Relaxed point defects in Bi14Te13S8 (R-3)

Each is one defect in a periodic cell, named by the atoms that it adds and removes. Nearby atoms may have rearranged, and its site needn't be the most stable one. Unless it was free, the lattice is the bulk crystal's, which may come from another functional.

One S vacancy (Bi28S15Te26), relaxed in r2SCAN+rVV10:
69
Lattice="11.2059 0 0 -5.603 9.7046 0 22.4118 -12.9395 20.4549" pbc="T T T"
Te 11.206 0 0.003
S 0.861 4.17 0.022
S -2.422 6.874 0.022
S 1.561 8.365 0.022
Bi 6.395 1.008 1.722
Bi 3.278 3.662 1.722
Bi 7.136 5.035 1.722
Bi 0 6.47 1.818
Bi 2.482 -0.505 1.886
Bi 10.403 2.402 1.886
Bi 3.924 7.808 1.886
S 5.603 3.235 3.098
Te 4.937 -0.879 3.612
Te 8.796 0.502 3.581
Te 1.639 1.836 3.581
Te 9.499 4.715 3.612
Te 2.373 5.869 3.612
Te 6.373 7.367 3.581
Te 14.419 -2.61 6.647
Te 7.339 -1.477 6.647
Te 11.86 4.088 6.647
Te 10.445 -4.09 6.671
Te 15.128 1.386 6.671
Te 8.044 2.704 6.671
Bi 12.905 -4.6 8.33
Bi 6.373 0.829 8.33
Bi 14.34 3.771 8.33
Bi 16.809 -3.235 8.395
Bi 9.776 -1.686 8.506
Bi 13.381 -0.395 8.506
Bi 10.46 2.081 8.506
Te 11.206 -6.47 10.229
S 15.259 -5.205 10.172
S 19.29 -3.592 10.172
S 15.877 -0.908 10.172
S 12.047 -2.28 10.252
S 8.811 0.412 10.252
S 12.76 1.868 10.252
Bi 17.633 -5.457 11.908
Bi 14.472 -2.838 11.908
Bi 18.321 -1.41 11.908
Bi 13.695 -6.967 12.097
Bi 21.598 -4.066 12.097
Bi 11.206 0 12.077
Bi 15.134 1.328 12.097
S 16.809 -3.235 13.263
Te 16.157 -7.318 13.821
Te 20.005 -5.953 13.792
Te 12.857 -4.644 13.792
Te 20.671 -1.758 13.821
Te 13.598 -0.628 13.821
Te 17.565 0.892 13.792
Te 25.639 -9.101 16.846
Te 18.519 -7.949 16.846
Te 23.077 -2.359 16.846
Te 21.643 -10.604 16.879
Te 26.376 -5.068 16.879
Te 19.216 -3.737 16.879
S 22.412 -6.47 17.359
Bi 24.089 -11.041 18.575
Bi 28.015 -9.705 18.638
Bi 17.614 -5.637 18.575
Bi 25.532 -2.731 18.575
Bi 20.884 -8.275 18.736
Bi 24.739 -6.89 18.736
Bi 21.612 -4.244 18.736
S 26.458 -11.598 20.437
S 30.433 -10.106 20.437
S 27.153 -7.41 20.437
